Relaxed surfaces of Ga2MgGeN4 (Pmn21)

Miller indices refer to the conventional cell with roughly a = 6.5 Å, b = 5.5 Å, c = 5.2 Å. A slab's termination, or an adsorbate's site, needn't be the most stable one. Unless it was free, the lattice is the bulk crystal's, which may come from another functional.

A (110) slab (20 Ga, 10 Ge, 10 Mg and 40 N atoms), relaxed in r2SCAN+rVV10 with the first 32 atoms held:
80
Lattice="5.1686 0 0 0 8.4832 0 0 0 34.5342" pbc="T T F"
N 0.715 2.882 13.33
Ge 2.577 2.935 13.392
N 3.221 1.223 13.699
Ga 5.166 1.14 13.787
N 0.636 6.069 14.409
Ga 2.581 5.969 14.477
Mg 0.027 4.145 14.815
N 3.104 4.096 14.758
Mg 2.612 0.514 15.533
N 0.52 0.562 15.59
N 3.221 7.073 15.938
Ga 5.166 7.173 15.871
N 0.636 3.435 16.649
Ga 2.581 3.518 16.561
Ge 5.161 1.724 16.956
N 3.3 1.776 17.018
N 0.715 6.442 17.517
Ge 2.577 6.495 17.578
N 3.221 4.783 17.886
Ga 5.166 4.7 17.973
N 0.636 1.146 18.596
Ga 2.581 1.046 18.663
N 3.104 7.656 18.944
Mg 0.027 7.705 19.001
Mg 2.612 4.074 19.719
N 0.52 4.122 19.776
N 3.221 2.15 20.125
Ga 5.166 2.25 20.057
Ga 2.581 7.078 20.748
N 0.636 6.995 20.835
Ge 5.161 5.284 21.142
N 3.3 5.336 21.204
Mg 2.541 1.788 7.18
N 0.547 1.899 7.206
N 3.238 8.451 7.559
Ga 5.044 0.245 7.724
N 0.649 4.783 8.277
Ge 0.023 3.069 8.507
Ga 2.471 4.777 8.504
N 3.309 3.105 8.592
N 0.721 7.778 9.138
Ge 2.582 7.857 9.135
N 3.229 6.144 9.524
Ga 5.165 6.045 9.554
N 0.627 2.5 10.215
Ga 2.572 2.359 10.294
N 3.1 0.503 10.572
Mg 0.029 0.575 10.651
Mg 2.609 5.448 11.391
N 0.515 5.487 11.395
N 3.216 3.505 11.735
Ga 0.001 3.607 11.668
Ga 2.581 8.439 12.375
N 0.638 8.353 12.472
Ge 5.164 6.642 12.767
N 3.304 6.704 12.843
N 0.72 1.515 21.692
Ge 2.579 1.577 21.767
N 3.223 8.348 22.062
Ga 5.165 8.263 22.159
N 0.632 4.713 22.799
Ga 2.585 4.612 22.866
N 3.1 2.731 23.139
Mg 0.025 2.771 23.143
Mg 2.613 7.643 23.883
N 0.516 7.716 23.962
Ga 5.156 5.859 24.24
N 3.211 5.719 24.32
N 0.644 2.075 25.01
Ga 2.581 2.174 24.98
N 3.306 0.441 25.396
Ge 5.166 0.362 25.399
N 0.725 5.114 25.942
Ga 5.056 3.442 26.03
Ge 2.608 5.15 26.027
N 3.233 3.436 26.257
Ga 2.46 7.974 26.81
N 0.653 8.25 26.975
N 3.131 6.32 27.329
Mg 5.125 6.431 27.354
